Relaxed surfaces of AgSbSe (P21/c)

Miller indices refer to the conventional cell with roughly a = 7.9 Å, b = 6.2 Å, c = 6.4 Å, beta = 92.8°. A slab's termination, or an adsorbate's site, needn't be the most stable one. Unless it was free, the lattice is the bulk crystal's, which may come from another functional.

A (100) slab (8 Ag, 8 Sb and 8 Se atoms), relaxed in r2SCAN+rVV10:
24
Lattice="6.135 0 0 0 6.4147 0 0 0 28.7321" pbc="T T F"
Se 3.449 1.481 7.713
Ag 1.487 3.035 7.663
Se 5.753 4.689 7.713
Ag 1.58 6.243 7.663
Sb 3.311 1.639 10.325
Sb 5.891 4.847 10.325
Sb 0.107 1.287 10.374
Sb 2.96 4.495 10.374
Se 0.311 1.504 12.977
Se 2.756 4.711 12.977
Ag 4.312 2.78 13.626
Ag 4.891 5.987 13.626
Ag 1.823 2.857 15.106
Ag 1.244 6.064 15.106
Se 3.379 0.925 15.755
Se 5.824 4.133 15.755
Sb 0.244 0.79 18.407
Sb 3.175 1.142 18.358
Sb 2.824 3.997 18.407
Sb 6.028 4.349 18.358
Se 0.382 0.948 21.019
Se 2.686 4.155 21.019
Ag 4.648 2.601 21.069
Ag 4.555 5.809 21.069

A (011) slab (12 Ag, 12 Sb and 12 Se atoms), relaxed in r2SCAN+rVV10:
36
Lattice="7.9019 0 0 0.3158 8.8705 0 0 0 26.2414" pbc="T T F"
Se 1.477 4.861 6.909
Se 1.047 0.362 7.22
Sb 3.624 0.543 7.515
Sb 3.96 4.996 7.626
Ag 0.442 2.86 8.129
Ag 0.411 6.784 8.22
Sb 3.653 2.767 9.454
Sb 3.846 7.287 9.483
Ag 0.632 0.332 9.725
Ag 6.843 4.752 9.651
Se 6.236 2.271 9.784
Se 6.416 7.236 10.003
Se 1.164 4.958 11.594
Sb 3.739 4.91 12.115
Sb 3.593 0.571 12.228
Se 0.993 0.939 12.154
Ag 6.872 3.057 12.189
Ag 0.448 7.377 12.164
Sb 3.677 7.146 14.014
Ag 6.822 0.34 14.078
Sb 3.532 2.807 14.126
Ag 0.399 4.66 14.052
Se 6.277 6.778 14.088
Se 6.106 2.759 14.648
Se 0.854 0.482 16.239
Se 1.034 5.446 16.457
Ag 6.639 7.385 16.517
Ag 0.428 2.965 16.591
Sb 3.424 0.431 16.758
Sb 3.617 4.95 16.787
Ag 6.859 0.933 18.022
Ag 6.828 4.858 18.113
Sb 3.31 2.721 18.615
Sb 3.647 7.174 18.726
Se 6.224 7.355 19.022
Se 5.793 2.857 19.333

A (11-1) slab (12 Ag, 12 Sb and 12 Se atoms), relaxed in r2SCAN+rVV10 with the first 12 atoms held:
36
Lattice="8.8762 0 0 4.3546 8.9238 0 0 0 25.2044" pbc="T T F"
Ag 3.815 3.143 11.121
Sb 8.169 7.107 11.641
Ag 8.186 1.829 11.743
Sb 3.587 7.177 11.774
Se 1.786 1.351 12.253
Se 5.795 1.56 12.649
Se 8.112 4.648 12.555
Se 3.246 4.857 12.952
Sb 5.799 7.954 13.43
Ag 5.722 4.379 13.462
Sb 10.093 8.025 13.563
Ag 10.093 3.064 14.083
Sb 3.522 4.929 7.674
Sb 7.919 4.867 7.754
Se 5.326 8.114 7.864
Se 10.164 8.155 8.15
Ag 7.704 8.642 8.385
Se 3.301 2.527 8.67
Se 7.242 2.812 9.19
Sb 10.176 5.84 9.345
Sb 5.691 5.977 9.284
Ag 8.028 0.136 9.422
Ag 9.768 2.362 9.438
Ag 5.328 0.803 10.223
Ag 8.58 5.404 14.982
Ag 4.139 3.845 15.767
Ag 5.879 6.072 15.783
Sb 8.216 0.23 15.92
Sb 3.731 0.368 15.859
Se 6.666 3.396 16.014
Se 10.607 3.681 16.534
Ag 10.558 6.489 16.819
Se 8.098 6.976 17.055
Se 4.06 7.017 17.341
Sb 1.509 1.279 17.531
Sb 5.988 1.341 17.451
